Relaxed point defects in MgAlSiN3 (Cc)

Each is one defect in a periodic cell, named by the atoms that it adds and removes. Nearby atoms may have rearranged, and its site needn't be the most stable one. Unless it was free, the lattice is the bulk crystal's, which may come from another functional.

One interstitial Na atom (Al12Mg12N36NaSi12, charge +1), loosely relaxed in r2SCAN:
73
Lattice="9.4602 0 0.0222 0.0115 0 -9.8066 4.7358 8.1735 -4.8922" pbc="T T T"
N 12.436 7.469 -12.906
N 6.61 7.332 -12.784
N 9.428 7.057 -12.616
Mg 4.752 6.447 -12.47
Al 11.085 6.35 -12.204
Si 7.921 6.352 -12.22
N 2.94 3.424 -10.543
Mg 4.609 4.501 -10.465
N 7.76 6.193 -10.452
N 6.568 3.643 -10.373
N 11.316 6.318 -10.338
N 4.701 6.604 -10.3
N 4.689 1.156 -10.189
N 9.451 3.837 -10.207
Mg 9.492 1.79 -9.856
Al 6.365 7.404 -9.875
Si 3.166 1.844 -9.802
Al 6.354 1.862 -9.77
Si 7.978 4.538 -9.812
Al 11.094 4.554 -9.752
Mg 9.501 7.269 -9.846
Si 12.652 7.29 -9.795
Na 5.926 5.363 -8.904
N 3.028 2.03 -8.047
N 7.786 4.691 -8.009
N 12.496 7.443 -8.023
N 6.561 1.86 -7.896
N 11.307 4.584 -7.888
N 6.539 7.279 -7.931
N 9.408 1.599 -7.746
N 9.415 7.07 -7.733
N 4.703 4.359 -7.516
Al 1.629 0.941 -7.363
Mg 4.745 0.936 -7.41
Mg 9.503 3.643 -7.372
Si 7.893 0.902 -7.331
Si 3.175 3.635 -7.313
Si 7.921 6.347 -7.33
Al 11.082 6.362 -7.327
Al 6.374 3.565 -7.21
Mg 4.646 6.456 -7.176
N 7.75 0.743 -5.572
N 2.991 3.473 -5.555
N 7.741 6.19 -5.574
N 1.818 0.951 -5.5
N 11.298 6.35 -5.457
N 6.585 3.589 -5.371
N 4.676 1.146 -5.296
N 9.412 3.869 -5.272
N 4.678 6.603 -5.133
Mg 4.738 4.509 -4.98
Al 6.352 1.807 -4.854
Mg 9.461 1.829 -4.936
Si 3.163 1.857 -4.909
Si 7.911 4.577 -4.866
Al 11.071 4.581 -4.878
Mg 9.483 7.271 -4.93
Al 6.383 7.292 -4.838
Si 12.589 7.323 -4.837
N 2.997 1.967 -3.155
N 7.757 4.738 -3.111
N 6.557 1.84 -2.994
N 11.275 4.59 -3.018
N 9.409 1.597 -2.82
N 4.653 4.307 -2.784
Mg 4.739 0.94 -2.487
Si 3.091 3.578 -2.504
Al 6.383 3.614 -2.465
Mg 9.488 3.649 -2.508
Al 1.612 0.882 -2.431
Si 7.891 0.893 -2.434
N 7.739 0.752 -0.67
N 1.837 0.862 -0.56

One interstitial Na atom (Al12Mg12N36NaSi12, charge -1), loosely relaxed in r2SCAN:
73
Lattice="9.4602 0 0.0222 0.0115 0 -9.8066 4.7358 8.1735 -4.8922" pbc="T T T"
N 12.384 7.496 -12.887
N 6.59 7.322 -12.757
N 9.386 7.112 -12.61
Mg 4.714 6.42 -12.478
Si 7.908 6.36 -12.204
Al 11.033 6.384 -12.189
N 2.684 3.287 -10.839
Mg 4.384 4.371 -10.553
N 6.544 3.639 -10.396
N 7.748 6.19 -10.439
N 11.289 6.343 -10.332
N 4.678 6.606 -10.346
N 4.676 1.151 -10.209
N 9.394 3.835 -10.136
Si 3.114 1.846 -9.909
Al 6.327 7.361 -9.877
Mg 9.494 1.781 -9.841
Al 6.321 1.888 -9.763
Si 7.91 4.539 -9.792
Al 11.096 4.533 -9.829
Mg 9.475 7.26 -9.837
Si 12.654 7.278 -9.796
Na 5.693 5.217 -8.889
N 3.012 2.06 -8.137
Si 3.464 3.839 -8.087
N 7.726 4.682 -8.002
N 12.504 7.435 -8.01
N 6.547 1.895 -7.879
N 11.311 4.593 -7.921
N 6.467 7.216 -7.932
N 9.397 1.597 -7.737
N 9.381 7.025 -7.728
Al 1.647 0.972 -7.378
Mg 4.697 1 -7.416
Mg 9.538 3.656 -7.428
Si 7.877 0.918 -7.313
Si 7.866 6.32 -7.331
Al 11.073 6.335 -7.341
Al 6.393 3.579 -7.105
N 4.737 4.397 -7.068
Mg 4.641 6.458 -7.068
N 7.757 0.747 -5.553
N 7.712 6.166 -5.563
N 1.832 0.922 -5.519
N 11.274 6.38 -5.469
N 4.689 1.124 -5.314
N 6.644 3.541 -5.284
N 9.42 3.884 -5.332
Mg 4.714 4.469 -5.001
N 4.645 6.624 -5.043
Mg 9.493 1.852 -4.941
N 2.989 3.47 -4.909
Al 11.052 4.608 -4.865
Mg 9.451 7.28 -4.926
Si 3.17 1.798 -4.842
Al 6.35 1.779 -4.828
Si 7.939 4.559 -4.841
Al 6.361 7.255 -4.792
Si 12.557 7.337 -4.809
N 3.031 1.738 -3.101
N 7.782 4.737 -3.086
N 6.546 1.816 -2.972
N 11.147 4.674 -2.999
Si 3.013 3.517 -2.851
N 9.406 1.594 -2.809
N 4.64 4.291 -2.796
Mg 4.753 0.891 -2.457
Al 6.354 3.619 -2.48
Al 1.597 0.826 -2.404
Si 7.886 0.891 -2.418
Mg 9.499 3.639 -2.411
N 7.726 0.764 -0.652
N 1.793 0.779 -0.545

One interstitial Na atom (Al12Mg12N36NaSi12, atomic moments summing to 0.4 μB), loosely relaxed in r2SCAN:
73
Lattice="9.4602 0 0.0222 0.0115 0 -9.8066 4.7358 8.1735 -4.8922" pbc="T T T"
N 12.416 7.484 -12.895
N 6.621 7.325 -12.781
N 9.431 7.067 -12.624
Mg 4.748 6.438 -12.495
Al 11.082 6.349 -12.21
Si 7.931 6.356 -12.216
N 2.815 3.357 -10.672
Mg 4.523 4.439 -10.494
N 6.591 3.652 -10.412
N 7.773 6.2 -10.45
N 11.316 6.323 -10.344
N 4.711 6.61 -10.348
N 4.689 1.152 -10.201
N 9.46 3.859 -10.163
Mg 9.506 1.797 -9.858
Mg 9.505 7.266 -9.851
Al 6.358 7.371 -9.877
Si 3.171 1.869 -9.814
Al 6.336 1.903 -9.764
Si 7.965 4.55 -9.809
Si 12.672 7.271 -9.801
Al 11.143 4.553 -9.736
Na 5.783 5.274 -8.876
N 3.032 2.039 -8.054
N 7.764 4.697 -8.013
N 12.513 7.446 -8.02
N 6.567 1.888 -7.884
N 11.305 4.6 -7.867
N 6.518 7.267 -7.934
N 9.409 1.597 -7.748
N 9.404 7.067 -7.736
Al 1.633 0.939 -7.366
Mg 4.75 0.951 -7.425
Mg 9.511 3.649 -7.401
Si 3.245 3.683 -7.369
Si 7.892 0.91 -7.321
Si 7.901 6.342 -7.336
Al 11.085 6.371 -7.331
N 4.776 4.434 -7.18
Al 6.406 3.58 -7.141
Mg 4.661 6.489 -7.111
N 7.76 0.737 -5.563
N 2.958 3.446 -5.585
N 7.739 6.179 -5.574
N 1.817 0.92 -5.509
N 11.302 6.37 -5.464
N 4.683 1.142 -5.317
N 6.638 3.553 -5.309
N 9.423 3.873 -5.302
N 4.676 6.639 -5.073
Mg 4.738 4.496 -5.03
Si 3.157 1.849 -4.946
Mg 9.474 1.836 -4.935
Si 7.937 4.57 -4.852
Al 11.079 4.581 -4.923
Mg 9.48 7.275 -4.94
Al 6.359 1.785 -4.843
Al 6.394 7.291 -4.824
Si 12.582 7.344 -4.82
N 2.995 1.939 -3.2
N 11.264 4.608 -3.067
N 7.783 4.741 -3.1
N 6.549 1.822 -2.986
N 9.411 1.607 -2.806
N 4.64 4.284 -2.812
Si 3.06 3.558 -2.573
Mg 4.728 0.94 -2.49
Al 6.384 3.615 -2.492
Mg 9.51 3.658 -2.463
Al 1.62 0.882 -2.432
Si 7.89 0.899 -2.422
N 7.733 0.769 -0.658
N 1.849 0.844 -0.56
